Relaxed surfaces of MgAuPd2 (Fm-3m)

Miller indices refer to the conventional cell with roughly a = 6.3 Å. A slab's termination, or an adsorbate's site, needn't be the most stable one. Unless it was free, the lattice is the bulk crystal's, which may come from another functional.

A (110) slab (7 Au, 7 Mg and 14 Pd atoms), relaxed in r2SCAN:
28
Lattice="4.4861 0 0 0 6.3443 0 0 0 27.7784" pbc="T T F"
Au 0 3.172 7.027
Mg 0 0 7.154
Pd 2.243 1.643 7.295
Pd 2.243 4.701 7.295
Pd 0 1.621 9.337
Pd 0 4.724 9.337
Au 2.243 0 9.429
Mg 2.243 3.172 9.477
Mg 0 0 11.579
Au 0 3.172 11.628
Pd 2.243 1.579 11.672
Pd 2.243 4.765 11.672
Au 2.243 0 13.889
Pd 0 1.585 13.889
Mg 2.243 3.172 13.889
Pd 0 4.759 13.889
Pd 2.243 1.579 16.107
Pd 2.243 4.765 16.107
Mg 0 0 16.2
Au 0 3.172 16.15
Au 2.243 0 18.349
Mg 2.243 3.172 18.301
Pd 0 1.621 18.441
Pd 0 4.724 18.441
Pd 2.243 1.643 20.484
Pd 2.243 4.701 20.484
Mg 0 0 20.624
Au 0 3.172 20.752

A (331) slab (16 Au, 16 Mg and 32 Pd atoms), relaxed in r2SCAN:
64
Lattice="4.4861 0 0 0 19.5546 0 0 0 25.9639" pbc="T T F"
Mg 0 19.439 7.39
Pd 2.243 17.862 7.539
Au 2.243 6.432 7.82
Pd 0 7.923 7.901
Au 0 16.415 7.874
Pd 2.243 14.918 8.238
Mg 2.243 3.537 8.499
Pd 0 5.071 8.522
Mg 0 13.363 8.735
Au 2.243 0.603 8.923
Pd 2.243 11.789 8.996
Pd 0 2.091 9.163
Au 0 10.295 9.299
Pd 2.243 8.728 9.461
Pd 0 18.591 9.797
Mg 2.243 16.95 9.943
Mg 0 7.181 10.286
Pd 2.243 5.525 10.404
Pd 0 15.494 10.501
Au 2.243 13.857 10.693
Pd 2.243 2.459 11.019
Au 0 4.076 11.035
Pd 0 12.3 11.27
Mg 2.243 10.7 11.387
Pd 2.243 19.048 11.614
Mg 0 1.029 11.718
Pd 0 9.318 12.005
Au 2.243 7.704 12.082
Pd 2.243 15.984 12.405
Au 0 17.58 12.362
Pd 0 6.231 12.776
Mg 2.243 4.579 12.936
Mg 0 14.461 13.028
Pd 2.243 12.809 13.188
Au 2.243 1.46 13.602
Pd 0 3.056 13.559
Au 0 11.336 13.882
Pd 2.243 9.722 13.959
Mg 2.243 18.011 14.246
Pd 0 19.547 14.349
Mg 0 8.34 14.577
Pd 2.243 6.74 14.694
Au 2.243 14.964 14.929
Pd 0 16.581 14.945
Au 0 5.183 15.271
Pd 2.243 3.546 15.463
Pd 0 13.515 15.56
Mg 2.243 11.859 15.678
Mg 0 2.089 16.021
Pd 2.243 0.449 16.167
Pd 0 10.312 16.503
Au 2.243 8.745 16.665
Pd 2.243 16.949 16.801
Pd 0 7.251 16.968
Au 0 18.437 17.041
Mg 2.243 5.677 17.229
Pd 2.243 13.969 17.442
Mg 0 15.503 17.465
Pd 0 4.122 17.726
Au 2.243 2.625 18.089
Pd 2.243 11.117 18.063
Au 0 12.608 18.144
Pd 0 1.178 18.425
Mg 2.243 19.155 18.574

A (210) slab (16 Au, 16 Mg and 32 Pd atoms), relaxed in r2SCAN:
64
Lattice="6.3443 0 0 0 14.1864 0 0 0 25.6691" pbc="T T F"
Pd 1.673 2.132 7.456
Pd 4.671 2.132 7.456
Au 3.172 14.074 7.683
Mg 0 14.148 7.804
Au 0 7.064 8.069
Mg 3.172 7.105 8.126
Pd 1.641 4.87 8.372
Pd 4.704 4.87 8.372
Pd 1.639 12.085 8.765
Pd 4.705 12.085 8.765
Mg 0 9.837 9.014
Au 3.172 9.807 8.974
Au 0 2.899 9.424
Mg 3.172 2.89 9.484
Pd 1.594 0.638 9.851
Pd 4.75 0.638 9.851
Pd 1.594 7.878 10.168
Pd 4.75 7.878 10.168
Mg 0 5.58 10.477
Au 3.172 5.607 10.533
Au 0 12.79 10.838
Mg 3.172 12.801 10.865
Pd 1.583 10.543 11.179
Pd 4.761 10.543 11.179
Pd 1.591 3.595 11.592
Pd 4.753 3.595 11.592
Mg 0 1.34 11.948
Au 3.172 1.364 11.981
Au 0 8.579 12.324
Mg 3.172 8.57 12.34
Pd 1.57 6.331 12.658
Pd 4.775 6.331 12.658
Pd 1.603 13.53 13.011
Pd 4.742 13.53 13.011
Mg 0 11.291 13.329
Au 3.172 11.282 13.345
Au 0 4.311 13.688
Mg 3.172 4.334 13.721
Pd 1.581 2.08 14.077
Pd 4.763 2.08 14.077
Pd 1.589 9.318 14.491
Pd 4.755 9.318 14.491
Mg 0 7.06 14.804
Au 3.172 7.071 14.831
Au 0 0.068 15.136
Mg 3.172 0.095 15.192
Pd 1.578 11.983 15.501
Pd 4.766 11.983 15.501
Pd 1.578 5.036 15.818
Pd 4.766 5.036 15.818
Mg 0 2.785 16.185
Au 3.172 2.775 16.245
Mg 3.172 10.024 16.655
Au 0 10.054 16.695
Pd 1.533 7.775 16.904
Pd 4.811 7.775 16.904
Pd 1.532 0.804 17.297
Pd 4.813 0.804 17.297
Mg 0 12.756 17.543
Au 3.172 12.797 17.6
Mg 3.172 5.713 17.865
Au 0 5.787 17.986
Pd 1.499 3.543 18.213
Pd 4.845 3.543 18.213

A (311) slab (14 Au, 14 Mg and 28 Pd atoms), relaxed in r2SCAN:
56
Lattice="7.7702 0 0 2.5901 8.5903 0 0 0 27.7102" pbc="T T F"
Au 2.796 3.835 7.404
Pd 7.985 4.66 7.901
Pd 6.712 0.262 7.992
Mg 3.937 1.249 8.206
Mg 5.129 5.33 8.162
Pd 1.21 1.909 8.57
Pd 2.506 6.281 8.666
Au 6.363 2.755 8.814
Au 7.555 7.089 8.949
Pd 4.958 7.818 9.233
Pd 3.959 3.493 9.816
Mg 1.377 4.257 10.103
Mg 2.64 8.546 10.223
Pd 6.483 5.005 10.436
Pd 5.237 0.827 10.501
Au 2.535 1.445 10.904
Au 3.898 5.939 11.024
Pd 7.728 2.34 11.376
Pd 8.976 6.662 11.435
Mg 6.363 7.416 11.732
Mg 5.246 3.137 12.084
Pd 2.628 3.854 12.408
Pd 3.876 8.213 12.562
Au 7.761 4.649 12.816
Au 6.455 0.426 12.914
Pd 3.833 1.124 13.275
Pd 5.224 5.51 13.455
Mg 1.295 1.952 13.855
Mg 2.59 6.247 13.855
Pd 7.726 6.985 14.255
Pd 6.527 2.781 14.435
Au 3.905 3.479 14.796
Au 5.19 7.846 14.894
Pd 1.304 4.282 15.148
Pd 7.732 0.051 15.302
Mg 5.114 0.768 15.626
Mg 6.588 5.079 15.978
Pd 2.632 1.565 16.334
Pd 3.975 5.833 16.275
Au 9.052 6.556 16.686
Au 7.825 2.46 16.806
Pd 5.123 3.078 17.21
Pd 6.468 7.49 17.274
Mg 2.54 3.949 17.488
Mg 3.803 8.238 17.608
Pd 6.402 0.412 17.894
Pd 7.993 4.677 18.477
Au 5.395 5.406 18.762
Au 3.997 1.149 18.896
Pd 2.675 6.214 19.044
Pd 1.38 1.996 19.14
Mg 6.423 2.655 19.505
Mg 7.821 7.165 19.548
Pd 3.648 3.643 19.718
Pd 4.965 7.835 19.809
Au 7.564 0.07 20.306
